Relaxed structures: P63/mmc WS2(0001) on R-3m NaInSe2(01-12)

10 cells of WS2(0001) on 3 of NaInSe2(01-12), with [5-4-10] along [20-2-1]; the film is strained by +5.0% and −4.9% in the plane and +0.5% along its normal. The learned potential PET-MAD placed the film on the substrate, for up to three pairs of terminations. DFT then relaxed up to 6 Å on each side of the interface, with the rest of the substrate held and the rest of the film rigid, and the same atoms of each slab alone.

The interface (21 In, 21 Na, 80 S, 42 Se and 40 W atoms), relaxed in r2SCAN+rVV10:
204
Lattice="3.9795 7.27 0 -7.959 7.27 0 0 0 61.44" pbc="T T F"
Se -3.954 5.424 6.953
Se 0.026 5.424 6.953
Se -3.954 12.694 6.953
In -1.968 4.713 8.515
In 2.011 4.713 8.515
In -1.968 11.983 8.515
Na 0.008 0.602 8.56
Na -3.971 7.872 8.56
Na 0.008 7.872 8.56
Se -0.005 3.268 9.996
Se -3.985 10.538 9.996
Se -0.005 10.538 9.996
Se -5.964 6.663 10.36
Se -1.984 6.663 10.36
Se 1.995 6.663 10.36
Na -1.988 1.908 11.799
In -3.978 5.431 11.825
In 0.002 5.431 11.825
Na -5.968 9.178 11.799
Na -1.988 9.178 11.799
In -3.978 12.701 11.825
Se -1.99 4.356 13.395
Se 1.99 4.356 13.395
Se -1.99 11.626 13.395
Se 0 0.382 13.507
Se -3.979 7.652 13.507
Se 0 7.652 13.507
Na 0 2.913 15.086
In -5.969 6.548 15.086
In -1.99 6.548 15.086
In 1.99 6.548 15.086
Na -3.979 10.183 15.086
Na 0 10.183 15.086
Se -3.979 5.445 16.664
Se 0 5.445 16.664
Se -3.979 12.715 16.664
Se -5.969 8.741 16.777
Se -1.99 8.741 16.777
Se 1.99 8.741 16.777
In 0 0.368 18.356
Na -1.99 4.003 18.356
Na 1.99 4.003 18.356
In -3.979 7.638 18.356
In 0 7.638 18.356
Na -1.99 11.273 18.356
Se -5.969 6.534 19.934
Se -1.99 6.534 19.934
Se 1.99 6.534 19.934
Se 0 2.56 20.047
Se -3.979 9.831 20.047
Se 0 9.831 20.047
Na -3.979 5.092 21.625
Na 0 5.092 21.625
In -5.969 8.727 21.625
In -1.99 8.727 21.625
In 1.99 8.727 21.625
Na -3.979 12.362 21.625
Se 0 0.353 23.204
Se -3.979 7.623 23.204
Se 0 7.623 23.204
Se -1.99 3.65 23.317
Se 1.99 3.65 23.317
Se -1.99 10.92 23.317
In 0.008 2.565 24.886
Na -5.982 6.097 24.898
Na -1.99 6.097 24.907
Na 1.975 6.098 24.904
In -3.97 9.828 24.881
In 0.006 9.836 24.88
Se -5.948 8.6 26.353
Se -1.966 8.6 26.358
Se 1.999 8.606 26.357
Se -4.019 4.757 26.664
Se -0.033 4.752 26.715
Se -4.024 12.009 26.683
In -1.896 10.591 28.143
Na 0.012 0.079 28.162
In -1.893 3.304 28.166
Na -3.949 7.368 28.204
Na 0.021 7.409 28.24
In -5.874 10.552 28.177
Se 0.102 2.544 29.699
Se -3.848 9.872 29.709
Se 0.099 9.94 29.724
S -0.109 4.125 32.825
S -3.292 4.849 32.804
S 2.279 6.295 32.81
S -0.906 7.024 32.803
S -4.097 7.753 32.808
S -7.27 8.476 32.823
S 1.497 9.208 32.809
S -1.708 9.937 32.802
S -4.903 10.667 32.827
S -2.502 12.841 32.812
W -0.661 2.413 34.378
W 1.717 4.595 34.388
W -1.463 5.321 34.376
W -4.644 6.045 34.371
W 0.93 7.504 34.367
W -2.258 8.229 34.362
W -5.441 8.954 34.379
W 0.132 10.408 34.36
W -3.058 11.133 34.37
W -3.848 14.042 34.379
S -0.117 4.121 35.944
S -3.298 4.842 35.928
S 2.276 6.307 35.937
S -0.906 7.034 35.926
S -4.084 7.751 35.931
S -7.272 8.479 35.942
S 1.479 9.211 35.93
S -1.7 9.933 35.924
S -4.885 10.661 35.943
S -2.496 12.838 35.932
S 1.367 2.983 39.11
S -1.817 3.71 39.11
S 0.571 5.891 39.11
S -2.613 6.618 39.11
S -5.796 7.345 39.11
S 2.958 8.072 39.11
S -0.225 8.799 39.11
S -3.409 9.526 39.11
S -1.021 11.707 39.11
S -4.205 12.434 39.11
W -0.471 2.508 40.673
W 1.917 4.689 40.673
W -1.267 5.416 40.673
W -4.451 6.143 40.673
W 1.121 7.597 40.673
W -2.063 8.324 40.673
W -5.246 9.051 40.673
W 0.325 10.505 40.673
W -2.859 11.232 40.673
W -3.655 14.14 40.673
S 1.369 2.983 42.237
S -1.814 3.71 42.237
S 0.573 5.891 42.237
S -2.61 6.618 42.237
S -5.794 7.345 42.237
S 2.961 8.072 42.237
S -0.223 8.799 42.237
S -3.406 9.526 42.237
S -1.018 11.707 42.237
S -4.202 12.434 42.237
S -0.47 2.512 45.357
S 1.918 4.693 45.357
S -1.265 5.42 45.357
S -4.449 6.147 45.357
S 1.122 7.601 45.357
S -2.061 8.328 45.357
S -5.245 9.055 45.357
S 0.326 10.509 45.357
S -2.857 11.236 45.357
S -3.653 14.144 45.357
W 1.369 2.987 46.919
W -1.815 3.713 46.919
W 0.573 5.894 46.919
W -2.611 6.622 46.919
W -5.794 7.349 46.919
W 2.961 8.076 46.919
W -0.223 8.803 46.919
W -3.407 9.53 46.919
W -1.019 11.711 46.919
W -4.203 12.438 46.919
S -0.47 2.511 48.481
S 1.917 4.692 48.481
S -1.266 5.419 48.481
S -4.45 6.146 48.481
S 1.121 7.6 48.481
S -2.062 8.327 48.481
S -5.246 9.054 48.481
S 0.326 10.508 48.481
S -2.858 11.235 48.481
S -3.654 14.143 48.481
S 1.329 2.948 51.551
S -1.854 3.675 51.551
S 0.533 5.856 51.551
S -2.65 6.583 51.551
S -5.834 7.31 51.551
S 2.921 8.037 51.551
S -0.262 8.764 51.551
S -3.446 9.491 51.551
S -1.058 11.672 51.551
S -4.242 12.399 51.551
W -0.506 2.476 53.114
W 1.882 4.657 53.114
W -1.302 5.384 53.114
W -4.485 6.111 53.114
W 1.086 7.565 53.114
W -2.098 8.292 53.114
W -5.281 9.019 53.114
W 0.29 10.473 53.114
W -2.894 11.2 53.114
W -3.689 14.108 53.114
S 1.335 2.951 54.679
S -1.849 3.678 54.679
S 0.539 5.859 54.679
S -2.645 6.586 54.679
S -5.829 7.313 54.679
S 2.926 8.04 54.679
S -0.257 8.767 54.679
S -3.441 9.494 54.679
S -1.053 11.675 54.679
S -4.237 12.402 54.679

The strained slab of P63/mmc WS2(0001) alone (80 S and 40 W atoms), relaxed in r2SCAN+rVV10:
120
Lattice="3.9795 7.27 0 -7.959 7.27 0 0 0 35.84" pbc="T T F"
S -0.112 4.091 7.01
S -3.296 4.817 7.01
S 2.275 6.271 7.01
S -0.908 6.998 7.01
S -4.092 7.725 7.01
S -7.275 8.453 7.01
S 1.479 9.18 7.01
S -1.704 9.907 7.01
S -4.888 10.633 7.01
S -2.499 12.815 7.01
W -0.667 2.383 8.57
W 1.72 4.564 8.571
W -1.463 5.291 8.57
W -4.647 6.018 8.57
W 0.924 7.472 8.57
W -2.259 8.199 8.57
W -5.443 8.926 8.571
W 0.129 10.38 8.571
W -3.055 11.107 8.57
W -3.851 14.015 8.57
S -0.113 4.09 10.129
S -3.295 4.818 10.129
S 2.275 6.272 10.129
S -0.909 6.998 10.129
S -4.091 7.725 10.129
S -7.276 8.452 10.129
S 1.48 9.179 10.129
S -1.705 9.907 10.129
S -4.887 10.633 10.129
S -2.5 12.814 10.129
S 1.3 2.926 13.207
S -1.883 3.653 13.207
S 0.504 5.834 13.207
S -2.679 6.561 13.207
S -5.863 7.288 13.207
S 2.892 8.015 13.207
S -0.291 8.742 13.207
S -3.475 9.469 13.207
S -1.087 11.65 13.207
S -4.271 12.377 13.207
W -0.537 2.451 14.77
W 1.85 4.632 14.77
W -1.333 5.359 14.77
W -4.517 6.086 14.77
W 1.054 7.54 14.77
W -2.129 8.267 14.77
W -5.313 8.994 14.77
W 0.258 10.448 14.77
W -2.925 11.175 14.77
W -3.721 14.083 14.77
S 1.303 2.927 16.334
S -1.881 3.654 16.334
S 0.507 5.835 16.334
S -2.677 6.562 16.334
S -5.86 7.289 16.334
S 2.895 8.016 16.334
S -0.289 8.743 16.334
S -3.473 9.47 16.334
S -1.085 11.651 16.334
S -4.268 12.378 16.334
S -0.536 2.455 19.454
S 1.852 4.636 19.454
S -1.332 5.363 19.454
S -4.515 6.09 19.454
S 1.056 7.544 19.454
S -2.128 8.271 19.454
S -5.311 8.998 19.454
S 0.26 10.452 19.454
S -2.923 11.179 19.454
S -3.719 14.087 19.454
W 1.302 2.93 21.016
W -1.881 3.657 21.016
W 0.506 5.838 21.016
W -2.677 6.565 21.016
W -5.861 7.292 21.016
W 2.894 8.019 21.016
W -0.289 8.746 21.016
W -3.473 9.473 21.016
W -1.085 11.654 21.016
W -4.269 12.381 21.016
S -0.537 2.454 22.578
S 1.851 4.635 22.578
S -1.333 5.362 22.578
S -4.516 6.089 22.578
S 1.055 7.543 22.578
S -2.128 8.27 22.578
S -5.312 8.997 22.578
S 0.259 10.451 22.578
S -2.924 11.178 22.578
S -3.72 14.086 22.578
S 1.263 2.891 25.648
S -1.92 3.618 25.648
S 0.467 5.799 25.648
S -2.716 6.526 25.648
S -5.9 7.253 25.648
S 2.855 7.98 25.648
S -0.329 8.707 25.648
S -3.512 9.434 25.648
S -1.125 11.615 25.648
S -4.308 12.342 25.648
W -0.572 2.419 27.211
W 1.815 4.6 27.211
W -1.368 5.327 27.211
W -4.552 6.054 27.211
W 1.02 7.508 27.211
W -2.164 8.235 27.211
W -5.348 8.962 27.211
W 0.224 10.416 27.211
W -2.96 11.143 27.211
W -3.756 14.051 27.211
S 1.268 2.894 28.776
S -1.915 3.621 28.776
S 0.472 5.802 28.776
S -2.711 6.529 28.776
S -5.895 7.256 28.776
S 2.86 7.983 28.776
S -0.324 8.71 28.776
S -3.507 9.437 28.776
S -1.119 11.618 28.776
S -4.303 12.345 28.776
